Relaxed structures from a DFT study of an adatom of Co on free-standing monolayer 2H-MoTe2

They can include metastable forms and reference structures, such as a clean host or a free molecule. Learned potentials proposed many of the starting structures, and made any amorphous part.

A slab (CoMo36Te72, net moment 1 μB), relaxed in HSE06:
109
Lattice="21.0747 0 0 -10.5374 18.2512 0 0 0 20" pbc="T T F"
Te -1.758 5.168 8.134
Te -8.697 17.186 8.136
Te 5.185 17.189 8.107
Te 3.499 2.015 8.213
Te 7.024 2.028 8.176
Te 10.527 2.03 8.172
Te 14.044 2.021 8.19
Te 1.739 5.064 8.212
Te 5.255 5.062 8.197
Te 8.776 5.071 8.174
Te 12.297 5.066 8.189
Te 15.814 5.078 8.205
Te -3.52 8.136 8.19
Te 0.006 8.129 8.197
Te 3.512 8.11 8.176
Te 7.024 8.107 8.174
Te 10.533 8.109 8.175
Te 14.044 8.117 8.171
Te 5.266 11.144 8.173
Te 12.295 11.147 8.172
Te -5.264 11.157 8.171
Te -1.755 11.162 8.171
Te 1.753 11.155 8.169
Te 8.78 11.159 8.191
Te -7.009 14.177 8.192
Te -3.505 14.193 8.171
Te -0.005 14.192 8.169
Te 3.502 14.179 8.188
Te 7.017 14.195 8.192
Te 10.548 14.199 8.207
Te -5.251 17.233 8.199
Te -1.757 17.233 8.169
Te 1.737 17.235 8.188
Te 17.563 2.039 8.325
Te 8.791 17.234 8.326
Te -0.035 2.007 8.376
Mo 7.049 0.004 9.969
Mo 10.516 0.005 9.963
Mo 5.277 3.021 9.979
Mo 8.777 3.046 9.963
Mo 12.278 3.024 9.97
Mo 1.809 3.071 10.028
Mo 15.735 3.07 10.003
Mo -3.488 6.123 9.992
Mo -0.024 6.111 9.998
Mo 3.498 6.101 9.979
Mo 7.025 6.084 9.966
Mo 10.53 6.083 9.963
Mo 14.051 6.108 9.972
Mo 1.772 9.144 9.968
Mo 5.27 9.12 9.964
Mo 8.777 9.119 9.964
Mo 12.29 9.124 9.963
Mo 15.79 9.143 9.966
Mo -1.759 9.155 9.971
Mo 3.506 12.146 9.964
Mo 14.056 12.145 9.967
Mo -3.507 12.171 9.963
Mo -0.001 12.17 9.962
Mo 7.002 12.163 9.972
Mo 10.559 12.157 9.974
Mo 8.771 15.136 10.006
Mo -8.735 15.211 9.994
Mo -5.245 15.192 9.972
Mo -1.754 15.206 9.962
Mo 1.738 15.198 9.964
Mo 5.243 15.217 9.979
Mo 6.778 18.11 10.005
Mo -7.013 18.217 9.999
Mo 3.506 18.226 9.979
Mo -1.78 3.353 10.059
Mo -10.279 18.075 10.06
Co 19.313 1.012 10.443
Te 12.287 5.07 11.746
Te 10.533 8.109 11.75
Te 8.778 11.148 11.747
Te 3.488 14.17 11.748
Te 1.723 17.229 11.748
Te 3.55 2.011 11.788
Te 7.04 2.027 11.762
Te 10.52 2.027 11.757
Te 14.008 2.013 11.775
Te 0.069 2.069 11.845
Te 17.49 2.108 11.817
Te 1.76 5.111 11.787
Te 5.269 5.07 11.75
Te 8.779 5.072 11.753
Te 15.794 5.112 11.769
Te 3.519 8.125 11.762
Te 7.025 8.108 11.753
Te 14.039 8.126 11.76
Te -3.527 8.163 11.76
Te 0.01 8.161 11.759
Te 5.259 11.139 11.758
Te 12.301 11.137 11.761
Te -5.261 11.158 11.758
Te -1.754 11.172 11.759
Te 1.752 11.161 11.759
Te -6.988 14.157 11.762
Te -3.496 14.188 11.759
Te -0.007 14.191 11.755
Te 6.99 14.168 11.776
Te 10.567 14.164 11.771
Te 8.815 17.137 11.819
Te -5.221 17.222 11.76
Te -1.751 17.229 11.759
Te -1.761 5.25 11.891
Te -8.628 17.144 11.893
Te 5.151 17.17 11.862

A slab (CoMo36Te72, charge +1, net moment 2 μB), relaxed in HSE06:
109
Lattice="21.0747 0 0 -10.5374 18.2512 0 0 0 20" pbc="T T F"
Te 3.516 2.03 7.528
Te 7.024 2.032 7.514
Te 10.538 2.031 7.502
Te 14.052 2.032 7.512
Te 17.56 2.03 7.527
Te -1.76 5.062 7.524
Te 1.763 5.061 7.525
Te 5.272 5.067 7.514
Te 8.783 5.071 7.499
Te 12.292 5.071 7.498
Te 15.804 5.067 7.511
Te -3.513 8.111 7.499
Te 0.001 8.101 7.511
Te 3.515 8.111 7.501
Te 7.028 8.11 7.501
Te 10.538 8.11 7.498
Te 14.048 8.11 7.499
Te -5.269 11.153 7.498
Te -1.756 11.153 7.501
Te 1.759 11.153 7.501
Te 5.271 11.152 7.5
Te 8.786 11.153 7.512
Te 12.29 11.153 7.511
Te -7.034 14.196 7.524
Te -3.521 14.202 7.511
Te 0.001 14.198 7.502
Te 3.523 14.201 7.512
Te 7.035 14.196 7.525
Te 10.538 14.193 7.527
Te -5.273 17.247 7.525
Te -1.755 17.24 7.501
Te 1.757 17.24 7.501
Te 5.274 17.246 7.525
Te 0.001 2.014 7.59
Te -8.793 17.245 7.589
Te 8.794 17.245 7.589
Mo 3.538 0.026 9.337
Mo 7.037 0.002 9.3
Mo 10.538 0.001 9.29
Mo 14.039 0.002 9.3
Mo 17.539 0.027 9.336
Mo 5.271 3.043 9.313
Mo 8.785 3.047 9.293
Mo 12.291 3.047 9.292
Mo 15.806 3.043 9.311
Mo 1.792 3.051 9.337
Mo 19.284 3.051 9.336
Mo -3.519 6.094 9.298
Mo 0.001 6.075 9.309
Mo 3.521 6.093 9.3
Mo 7.032 6.085 9.292
Mo 10.538 6.084 9.288
Mo 14.045 6.084 9.29
Mo -5.269 9.126 9.287
Mo -1.759 9.124 9.29
Mo 1.761 9.125 9.291
Mo 5.271 9.126 9.289
Mo 8.785 9.12 9.291
Mo 12.292 9.121 9.29
Mo -7.019 12.157 9.297
Mo -3.515 12.165 9.29
Mo 0.001 12.168 9.288
Mo 3.516 12.165 9.291
Mo 7.021 12.157 9.299
Mo 10.538 12.166 9.311
Mo -5.276 15.214 9.309
Mo -1.755 15.213 9.291
Mo 1.756 15.214 9.291
Mo 5.278 15.214 9.309
Mo 8.792 15.175 9.336
Mo 12.284 15.175 9.336
Mo 0.001 0 9.393
Te 3.543 2.046 11.128
Te 7.044 2.032 11.088
Te 10.539 2.03 11.079
Te 14.033 2.033 11.087
Te 17.533 2.046 11.127
Te 0 2.133 11.122
Te -1.776 5.105 11.101
Te 1.777 5.105 11.102
Te 5.282 5.084 11.088
Te 8.787 5.073 11.081
Te 12.29 5.074 11.08
Te 15.795 5.084 11.086
Te -3.517 8.123 11.082
Te 0 8.12 11.081
Te 3.518 8.123 11.084
Te 7.027 8.112 11.079
Te 10.539 8.107 11.08
Te 14.05 8.112 11.077
Te -5.261 11.144 11.082
Te 5.263 11.144 11.084
Te 8.777 11.137 11.086
Te 12.3 11.136 11.085
Te -1.754 11.155 11.076
Te 1.756 11.155 11.077
Te -7.004 14.16 11.1
Te -3.505 14.191 11.081
Te 0.001 14.194 11.077
Te 3.507 14.192 11.082
Te 7.006 14.161 11.101
Te 10.538 14.16 11.126
Te -8.689 17.184 11.123
Te -5.228 17.237 11.102
Te -1.743 17.236 11.084
Te 1.745 17.236 11.084
Te 5.23 17.238 11.102
Te 8.691 17.185 11.122
Co 0.001 0 12.502

A slab (CoMo36Te72, net moment 3 μB), relaxed in HSE06:
109
Lattice="21.0747 0 0 -10.5374 18.2512 0 0 0 20" pbc="T T F"
Te 10.544 2.032 7.548
Te 8.787 5.071 7.548
Te 12.299 5.069 7.544
Te -3.509 8.117 7.542
Te 3.511 8.117 7.546
Te 7.026 8.109 7.545
Te 10.54 8.113 7.547
Te 14.054 8.108 7.547
Te 5.256 11.142 7.543
Te -5.262 11.151 7.546
Te -1.754 11.156 7.547
Te 1.752 11.155 7.544
Te -7.007 14.184 7.548
Te 0 14.199 7.544
Te 6.991 14.163 7.522
Te -1.751 17.242 7.549
Te 1.763 17.24 7.544
Te 3.508 2.043 7.588
Te 7.021 2.034 7.565
Te 14.069 2.028 7.571
Te 17.584 2.029 7.579
Te 0.012 2.072 7.601
Te -1.758 5.073 7.585
Te 1.767 5.081 7.578
Te 5.273 5.072 7.561
Te 15.812 5.067 7.556
Te 0.001 8.11 7.556
Te 8.774 11.155 7.567
Te 12.298 11.154 7.559
Te -3.515 14.205 7.56
Te 3.517 14.201 7.568
Te 10.546 14.184 7.587
Te -5.278 17.249 7.579
Te 5.292 17.24 7.571
Te -8.803 17.246 7.673
Te 8.842 17.223 7.703
Mo 7.043 0 9.347
Mo 10.547 0.003 9.335
Mo 8.79 3.046 9.338
Mo 12.296 3.048 9.337
Mo -3.526 6.108 9.345
Mo 3.527 6.108 9.348
Mo 7.033 6.087 9.338
Mo 10.545 6.084 9.333
Mo 14.051 6.08 9.336
Mo -5.26 9.125 9.333
Mo -1.757 9.129 9.337
Mo 1.755 9.133 9.338
Mo 5.266 9.121 9.334
Mo 8.777 9.115 9.336
Mo 12.301 9.119 9.335
Mo -7.003 12.16 9.344
Mo -3.508 12.166 9.336
Mo 0.002 12.171 9.333
Mo 3.506 12.153 9.336
Mo 6.984 12.158 9.344
Mo -1.748 15.214 9.337
Mo 1.746 15.219 9.336
Mo 3.511 18.236 9.346
Mo 3.553 0.045 9.39
Mo 17.524 0.039 9.385
Mo 1.783 3.081 9.394
Mo 5.27 3.055 9.363
Mo 15.829 3.051 9.36
Mo 19.304 3.059 9.392
Mo 0.007 6.098 9.36
Mo 10.542 12.146 9.356
Mo 8.698 15.05 9.377
Mo -8.725 15.12 9.383
Mo -5.272 15.208 9.358
Mo 5.288 15.205 9.356
Mo 0.043 0.163 9.461
Te 7.044 2.033 11.131
Te 10.545 2.03 11.124
Te 14.048 2.028 11.122
Te -1.779 5.125 11.143
Te 5.285 5.091 11.137
Te 8.792 5.074 11.123
Te 12.295 5.072 11.125
Te 15.8 5.086 11.136
Te -3.514 8.131 11.132
Te 0 8.134 11.133
Te 3.515 8.132 11.131
Te 7.026 8.111 11.125
Te 10.541 8.11 11.121
Te 14.055 8.11 11.12
Te -5.253 11.142 11.127
Te 5.248 11.133 11.132
Te 8.765 11.138 11.122
Te 12.307 11.136 11.129
Te -1.752 11.159 11.122
Te 1.75 11.158 11.127
Te -3.497 14.193 11.126
Te 0.001 14.196 11.125
Te 3.501 14.191 11.117
Te -5.226 17.239 11.148
Te -1.737 17.239 11.128
Te 1.751 17.237 11.131
Te 8.726 17.155 11.11
Te 17.55 2.043 11.18
Te 3.54 2.059 11.178
Te 1.786 5.134 11.154
Te -6.975 14.145 11.173
Te 6.961 14.128 11.195
Te 10.541 14.149 11.157
Te -8.675 17.169 11.167
Te 5.244 17.23 11.151
Te 0.008 2.224 11.251
Co -0.002 0.011 12.478

A slab (CoMo36Te72, net moment 1 μB), relaxed in HSE06:
109
Lattice="21.0747 0 0 -10.5374 18.2512 0 0 0 20" pbc="T T F"
Te -6.998 14.165 7.543
Te 3.492 2.027 7.602
Te 7.008 2.025 7.586
Te 10.535 2.028 7.561
Te 14.061 2.029 7.583
Te 17.577 2.037 7.606
Te -0.004 2.078 7.617
Te -1.761 5.083 7.591
Te 1.763 5.077 7.597
Te 5.267 5.062 7.569
Te 8.78 5.064 7.56
Te 12.293 5.065 7.561
Te 15.808 5.066 7.569
Te -3.507 8.117 7.556
Te 0.004 8.113 7.564
Te 3.514 8.118 7.556
Te 7.024 8.103 7.559
Te 10.539 8.105 7.555
Te 14.055 8.103 7.558
Te -5.253 11.142 7.55
Te 5.265 11.149 7.553
Te 8.779 11.147 7.573
Te 12.306 11.145 7.573
Te -1.749 11.157 7.557
Te 1.759 11.158 7.558
Te -3.517 14.202 7.58
Te 0.003 14.201 7.557
Te 3.524 14.205 7.578
Te 7.017 14.182 7.561
Te 10.533 14.167 7.583
Te -5.294 17.241 7.587
Te -1.76 17.24 7.562
Te 1.757 17.241 7.564
Te 5.285 17.248 7.586
Te -8.847 17.226 7.726
Te 8.822 17.243 7.705
Mo 7.025 6.076 9.35
Mo 10.536 6.081 9.346
Mo 14.049 6.079 9.35
Mo -5.261 9.123 9.344
Mo -1.75 9.132 9.348
Mo 1.759 9.132 9.348
Mo 5.267 9.127 9.344
Mo 8.78 9.109 9.345
Mo 12.299 9.108 9.345
Mo -3.506 12.154 9.347
Mo 0.003 12.174 9.345
Mo 3.516 12.161 9.348
Mo 3.549 0.032 9.407
Mo 10.534 0.002 9.351
Mo 17.521 0.033 9.406
Mo 8.784 3.041 9.353
Mo 12.288 3.042 9.353
Mo -1.769 3.084 9.409
Mo 1.769 3.069 9.409
Mo 5.251 3.051 9.377
Mo 15.814 3.055 9.377
Mo -3.527 6.109 9.358
Mo 0 6.105 9.371
Mo 3.532 6.108 9.358
Mo -6.984 12.15 9.354
Mo 10.543 12.141 9.364
Mo 7.001 12.158 9.354
Mo 12.348 15.046 9.388
Mo 8.755 15.093 9.393
Mo -5.286 15.206 9.37
Mo -1.744 15.215 9.351
Mo 1.751 15.214 9.351
Mo 5.285 15.214 9.371
Mo -3.511 18.235 9.362
Mo 3.506 18.243 9.362
Mo -0.026 0.184 9.487
Te 7.03 2.025 11.14
Te 10.535 2.027 11.141
Te 14.039 2.03 11.143
Te 8.784 5.069 11.137
Te 12.289 5.07 11.136
Te -3.512 8.133 11.141
Te 0.004 8.138 11.146
Te 3.519 8.133 11.141
Te 7.024 8.107 11.132
Te 10.539 8.105 11.134
Te 14.054 8.107 11.132
Te -5.246 11.133 11.144
Te 5.258 11.14 11.142
Te 8.772 11.13 11.133
Te 12.315 11.128 11.133
Te -1.747 11.159 11.136
Te 1.756 11.16 11.134
Te -3.501 14.19 11.13
Te 0.003 14.195 11.14
Te 3.507 14.192 11.134
Te -8.723 17.14 11.136
Te -1.747 17.234 11.145
Te 1.744 17.236 11.143
Te 3.525 2.044 11.194
Te 17.545 2.054 11.189
Te -1.783 5.142 11.163
Te 1.785 5.136 11.158
Te 5.278 5.085 11.152
Te 15.796 5.089 11.151
Te -6.971 14.127 11.196
Te 6.988 14.142 11.182
Te 10.538 14.128 11.181
Te -5.242 17.227 11.17
Te 5.234 17.234 11.17
Te 8.7 17.16 11.155
Te -0.004 2.259 11.282
Co 0.003 0.037 12.457

A slab (CoMo36Te72, charge -2, net moment 1 μB), relaxed in HSE06:
109
Lattice="21.0747 0 0 -10.5374 18.2512 0 0 0 20" pbc="T T F"
Te 1.736 5.31 7.847
Te -0.081 2.307 7.946
Te -5.089 17.111 7.858
Te 3.415 1.968 7.969
Te 7.025 1.969 7.968
Te 10.552 2.019 8.012
Te 5.207 5.083 7.988
Te 8.758 5.052 8.002
Te 12.289 5.052 8.038
Te -1.811 5.212 7.953
Te -3.541 8.149 8.014
Te 7.019 8.118 8.003
Te 10.521 8.103 8.037
Te 14.032 8.096 8.031
Te -0.021 8.206 8.007
Te 3.515 8.217 7.96
Te -5.257 11.118 8.015
Te -1.743 11.171 7.993
Te 1.764 11.206 8
Te 5.271 11.188 8.036
Te -6.945 14.089 7.961
Te -3.454 14.142 8.007
Te 0.041 14.191 8.007
Te -8.608 17.04 7.953
Te -1.675 17.199 7.976
Te 1.794 17.23 8.044
Te 14.07 2.007 8.075
Te 15.806 5.048 8.074
Te 12.277 11.15 8.068
Te 8.767 11.163 8.068
Te 3.537 14.214 8.075
Te 7.015 14.227 8.132
Te 5.307 17.214 8.141
Te 17.568 1.93 8.195
Te 10.458 14.21 8.168
Te 8.985 17.332 8.538
Mo 1.418 0.84 9.626
Mo 5.254 2.998 9.712
Mo 1.712 3.444 9.69
Mo 3.428 6.216 9.742
Mo -6.728 18.018 9.696
Mo 8.758 3.007 9.771
Mo 12.281 3.025 9.827
Mo -1.84 3.316 9.817
Mo 6.988 6.079 9.767
Mo 10.51 6.059 9.804
Mo 14.034 6.086 9.827
Mo -3.511 6.16 9.821
Mo -0.017 6.163 9.764
Mo 5.26 9.137 9.791
Mo 8.754 9.108 9.82
Mo 12.289 9.101 9.824
Mo 15.791 9.121 9.816
Mo -1.784 9.181 9.796
Mo 1.77 9.195 9.78
Mo -6.968 12.134 9.82
Mo -3.488 12.13 9.798
Mo 0.002 12.176 9.801
Mo 3.493 12.169 9.829
Mo -8.624 15 9.813
Mo -5.216 15.165 9.769
Mo -1.707 15.192 9.786
Mo 1.748 15.2 9.834
Mo -3.459 18.145 9.75
Mo 0.01 18.241 9.799
Mo 15.78 3.041 9.883
Mo 6.987 12.145 9.864
Mo 10.523 12.126 9.874
Mo 5.229 15.186 9.933
Mo 3.488 18.231 9.874
Mo 8.655 15.091 10.053
Mo 6.896 18.154 10.07
Co 10.05 18.037 10.705
Te 3.367 1.948 11.378
Te 6.97 1.973 11.518
Te -0.033 2.237 11.517
Te 5.181 5.04 11.488
Te -8.685 17.117 11.505
Te 10.498 2.021 11.583
Te 14.018 2.031 11.647
Te 8.724 5.036 11.557
Te 12.266 5.061 11.599
Te 15.805 5.106 11.614
Te -1.758 5.234 11.649
Te 1.748 5.248 11.609
Te 6.992 8.074 11.579
Te 10.514 8.083 11.594
Te 14.038 8.102 11.614
Te -3.521 8.162 11.609
Te -0.004 8.181 11.552
Te 3.502 8.165 11.58
Te -5.238 11.128 11.609
Te 5.231 11.115 11.617
Te 8.761 11.109 11.637
Te 12.322 11.123 11.611
Te -1.745 11.168 11.603
Te 1.737 11.166 11.604
Te -6.907 14.124 11.642
Te -3.468 14.165 11.561
Te -0.006 14.182 11.606
Te -5.143 17.151 11.613
Te -1.727 17.211 11.578
Te 1.71 17.227 11.625
Te 17.582 2.091 11.663
Te 10.602 14.145 11.667
Te 3.447 14.158 11.656
Te 6.898 14.057 11.764
Te 5.1 17.186 11.773
Te 8.393 16.98 12.153

A slab (CoMo36Te72, charge +1, net moment 2 μB), relaxed in r2SCAN+rVV10:
109
Lattice="21.2375 0 0 -10.6187 18.3922 0 0 0 20" pbc="T T F"
Te 7.075 2.049 7.627
Te 10.62 2.047 7.61
Te 14.165 2.049 7.627
Te -1.772 5.093 7.649
Te 1.774 5.092 7.649
Te 5.312 5.102 7.627
Te 8.851 5.11 7.608
Te 12.388 5.11 7.608
Te 15.927 5.102 7.627
Te -3.54 8.172 7.611
Te 0.001 8.159 7.625
Te 3.542 8.172 7.611
Te 7.083 8.173 7.61
Te 10.62 8.173 7.608
Te 14.156 8.173 7.611
Te -5.312 11.24 7.611
Te -1.771 11.239 7.612
Te 1.773 11.239 7.611
Te 5.314 11.24 7.611
Te 8.857 11.242 7.627
Te 12.382 11.242 7.628
Te -7.094 14.311 7.649
Te -3.552 14.313 7.625
Te 0.001 14.308 7.611
Te 3.554 14.313 7.625
Te 7.096 14.311 7.649
Te -5.321 17.382 7.649
Te -1.77 17.373 7.611
Te 1.772 17.373 7.611
Te 5.323 17.382 7.649
Te 3.538 2.042 7.657
Te 17.702 2.042 7.657
Te 10.62 14.309 7.657
Te 0.001 2.01 7.751
Te -8.877 17.387 7.752
Te 8.879 17.387 7.751
Mo 7.095 0.004 9.421
Mo 10.62 0.002 9.405
Mo 14.144 0.004 9.421
Mo 5.312 3.066 9.44
Mo 8.854 3.071 9.409
Mo 12.385 3.072 9.409
Mo 15.928 3.066 9.44
Mo 0.001 6.123 9.437
Mo 3.551 6.142 9.421
Mo 7.087 6.131 9.409
Mo 10.62 6.131 9.405
Mo 14.152 6.131 9.409
Mo 17.688 6.142 9.421
Mo -5.31 9.196 9.405
Mo -1.773 9.194 9.409
Mo 1.775 9.195 9.409
Mo 5.312 9.196 9.405
Mo 8.853 9.189 9.409
Mo 12.386 9.189 9.41
Mo 7.076 12.246 9.421
Mo 14.164 12.247 9.421
Mo -3.542 12.259 9.409
Mo 0.001 12.262 9.404
Mo 3.544 12.259 9.409
Mo 10.619 12.26 9.44
Mo -5.315 15.331 9.437
Mo -1.768 15.331 9.409
Mo 1.77 15.331 9.409
Mo 5.317 15.331 9.437
Mo 3.57 0.032 9.48
Mo 17.669 0.032 9.48
Mo 1.813 3.075 9.48
Mo 19.426 3.075 9.48
Mo 8.863 15.286 9.48
Mo 12.377 15.285 9.48
Mo 0 0 9.588
Te 7.103 2.049 11.217
Te 10.62 2.045 11.203
Te 14.136 2.049 11.217
Te 5.327 5.126 11.217
Te 8.856 5.113 11.205
Te 12.383 5.113 11.206
Te 15.913 5.126 11.217
Te -1.796 5.159 11.239
Te 1.798 5.159 11.239
Te -3.545 8.189 11.21
Te 0.001 8.188 11.21
Te 3.547 8.189 11.21
Te 7.082 8.174 11.203
Te 10.62 8.167 11.206
Te 14.158 8.173 11.203
Te -5.299 11.227 11.21
Te -1.767 11.241 11.202
Te 1.769 11.241 11.202
Te 5.301 11.227 11.21
Te 8.843 11.217 11.217
Te 12.396 11.217 11.217
Te -7.049 14.256 11.239
Te -3.527 14.298 11.21
Te 0.001 14.303 11.202
Te 3.529 14.298 11.21
Te 7.051 14.256 11.238
Te -5.252 17.37 11.239
Te -1.753 17.369 11.21
Te 1.755 17.369 11.21
Te 5.253 17.369 11.239
Te 3.578 2.066 11.277
Te 17.661 2.066 11.277
Te 0.001 2.218 11.311
Te 10.62 14.261 11.278
Te -8.698 17.284 11.311
Te 8.699 17.283 11.312
Co 0.001 0 12.392

A slab (CoMo36Te72, charge +1, net moment 2 μB), relaxed in rev-vdW-DF2:
109
Lattice="21.2289 0 0 -10.6145 18.3848 0 0 0 20" pbc="T T F"
Te 10.615 2.046 7.636
Te 8.847 5.108 7.633
Te 12.383 5.108 7.632
Te -3.539 8.168 7.638
Te 3.54 8.168 7.639
Te 7.079 8.17 7.636
Te 10.615 8.17 7.632
Te 14.151 8.17 7.637
Te -5.31 11.237 7.638
Te -1.771 11.235 7.641
Te 1.772 11.235 7.641
Te 5.311 11.237 7.638
Te 0 14.302 7.641
Te -1.771 17.367 7.639
Te 1.772 17.367 7.638
Te 3.534 2.041 7.676
Te 7.071 2.048 7.653
Te 14.159 2.048 7.653
Te 17.696 2.041 7.676
Te -1.771 5.088 7.677
Te 1.772 5.088 7.676
Te 5.309 5.1 7.653
Te 15.921 5.1 7.653
Te 0 8.155 7.654
Te 8.853 11.239 7.653
Te 12.377 11.239 7.653
Te -7.094 14.308 7.677
Te -3.552 14.308 7.654
Te 3.553 14.308 7.655
Te 7.095 14.308 7.676
Te 10.615 14.305 7.676
Te -5.323 17.376 7.676
Te 5.324 17.376 7.676
Te 0 2.006 7.773
Te -8.877 17.383 7.773
Te 8.878 17.383 7.773
Mo 10.615 0.003 9.448
Mo 10.615 6.129 9.445
Mo -5.308 9.192 9.448
Mo 5.309 9.192 9.448
Mo 0.001 12.257 9.449
Mo 3.561 0.039 9.52
Mo 7.09 0.006 9.463
Mo 14.14 0.006 9.463
Mo 17.669 0.039 9.519
Mo 1.814 3.065 9.52
Mo 5.305 3.063 9.48
Mo 8.85 3.072 9.45
Mo 12.38 3.072 9.45
Mo 15.925 3.064 9.48
Mo 19.416 3.065 9.519
Mo 0.001 6.118 9.48
Mo 3.55 6.138 9.463
Mo 7.084 6.129 9.45
Mo 14.145 6.129 9.45
Mo 17.68 6.138 9.462
Mo -1.773 9.19 9.453
Mo 1.774 9.191 9.453
Mo 8.85 9.186 9.45
Mo 12.38 9.186 9.45
Mo 7.074 12.243 9.462
Mo 14.155 12.243 9.462
Mo -3.542 12.255 9.453
Mo 3.543 12.255 9.453
Mo 10.615 12.26 9.48
Mo -5.316 15.327 9.48
Mo -1.769 15.326 9.453
Mo 1.769 15.327 9.453
Mo 5.317 15.327 9.48
Mo 8.868 15.283 9.519
Mo 12.362 15.283 9.519
Mo 0 0.001 9.62
Te 10.615 2.046 11.26
Te 3.574 2.064 11.338
Te 7.098 2.051 11.273
Te 14.132 2.051 11.273
Te 17.656 2.064 11.338
Te 5.325 5.123 11.273
Te 8.852 5.111 11.262
Te 12.377 5.111 11.262
Te 15.905 5.123 11.273
Te -1.797 5.151 11.295
Te 1.798 5.151 11.295
Te -3.545 8.184 11.268
Te 0 8.183 11.269
Te 3.546 8.184 11.268
Te 7.079 8.17 11.26
Te 10.615 8.164 11.262
Te 14.151 8.17 11.26
Te -5.3 11.223 11.268
Te -1.768 11.236 11.261
Te 1.768 11.236 11.261
Te 5.3 11.223 11.268
Te 8.841 11.214 11.273
Te 12.389 11.214 11.273
Te -7.052 14.254 11.295
Te -3.528 14.294 11.269
Te 0 14.299 11.261
Te 3.529 14.294 11.269
Te 7.053 14.254 11.295
Te 10.615 14.259 11.338
Te -5.255 17.367 11.295
Te -1.754 17.364 11.268
Te 1.755 17.364 11.268
Te 5.256 17.367 11.295
Te 0 2.226 11.385
Te -8.687 17.273 11.385
Te 8.688 17.273 11.385
Co 0.001 0.001 12.368

A slab (CoMo36Te72, net moment 3 μB), relaxed in r2SCAN+rVV10:
109
Lattice="21.2375 0 0 -10.6187 18.3922 0 0 0 20" pbc="T T F"
Te 3.542 2.046 7.602
Te 7.076 2.047 7.586
Te 10.621 2.046 7.57
Te 14.166 2.047 7.587
Te 17.7 2.045 7.601
Te -1.769 5.098 7.604
Te 1.773 5.098 7.604
Te 5.31 5.106 7.585
Te 8.851 5.111 7.568
Te 12.39 5.111 7.568
Te 15.931 5.105 7.585
Te -3.537 8.176 7.571
Te 0.002 8.166 7.583
Te 3.541 8.177 7.571
Te 7.082 8.176 7.57
Te 10.621 8.176 7.567
Te 14.16 8.176 7.571
Te -5.307 11.242 7.57
Te -1.768 11.241 7.573
Te 1.772 11.241 7.573
Te 5.311 11.242 7.57
Te 8.855 11.246 7.587
Te 12.387 11.245 7.586
Te -7.089 14.313 7.604
Te -3.547 14.312 7.584
Te 0.002 14.308 7.572
Te 3.551 14.312 7.585
Te 7.093 14.312 7.603
Te 10.621 14.307 7.6
Te -5.319 17.38 7.603
Te -1.768 17.371 7.572
Te 1.772 17.371 7.571
Te 5.322 17.379 7.603
Te 0.002 2.017 7.687
Te -8.873 17.387 7.689
Te 8.877 17.386 7.69
Mo 3.58 0.045 9.422
Mo 7.096 -0.001 9.377
Mo 10.621 0.001 9.365
Mo 14.145 -0.002 9.377
Mo 17.661 0.045 9.422
Mo 1.829 3.079 9.422
Mo 5.31 3.067 9.392
Mo 8.856 3.071 9.367
Mo 12.385 3.072 9.367
Mo 15.932 3.067 9.393
Mo 19.413 3.078 9.422
Mo -3.544 6.148 9.377
Mo 0.002 6.132 9.393
Mo 3.548 6.147 9.377
Mo 7.087 6.134 9.367
Mo 10.621 6.133 9.362
Mo 14.154 6.133 9.367
Mo -5.306 9.199 9.365
Mo -1.769 9.198 9.369
Mo 1.773 9.199 9.369
Mo 5.311 9.199 9.365
Mo 8.853 9.191 9.367
Mo 12.388 9.192 9.367
Mo -7.067 12.25 9.377
Mo -3.539 12.261 9.369
Mo 0.002 12.264 9.366
Mo 3.542 12.26 9.369
Mo 7.07 12.251 9.377
Mo 10.622 12.266 9.392
Mo -5.308 15.33 9.393
Mo -1.765 15.329 9.369
Mo 1.769 15.33 9.369
Mo 5.313 15.33 9.393
Mo 8.87 15.271 9.422
Mo 12.371 15.273 9.422
Mo 0.002 0.004 9.516
Te 7.099 2.048 11.169
Te 10.621 2.046 11.161
Te 14.142 2.048 11.168
Te 3.578 2.066 11.231
Te 17.664 2.066 11.231
Te -1.79 5.149 11.188
Te 1.794 5.15 11.189
Te 5.323 5.125 11.169
Te 8.856 5.113 11.16
Te 12.386 5.113 11.161
Te 15.918 5.125 11.17
Te -3.542 8.189 11.167
Te 0.002 8.189 11.17
Te 3.546 8.189 11.167
Te 7.081 8.176 11.16
Te 10.621 8.171 11.161
Te 14.16 8.176 11.159
Te -5.298 11.232 11.168
Te -1.766 11.243 11.162
Te 1.769 11.243 11.162
Te 5.302 11.232 11.168
Te 8.844 11.224 11.168
Te 12.397 11.224 11.169
Te -7.055 14.269 11.188
Te -3.527 14.3 11.17
Te 0.002 14.304 11.163
Te 3.531 14.3 11.169
Te 7.059 14.269 11.19
Te 10.621 14.265 11.232
Te -5.264 17.372 11.19
Te -1.755 17.369 11.167
Te 1.759 17.369 11.168
Te 5.268 17.372 11.19
Te 0.002 2.189 11.259
Te -8.725 17.301 11.257
Te 8.729 17.301 11.256
Co 0.002 0.004 12.433
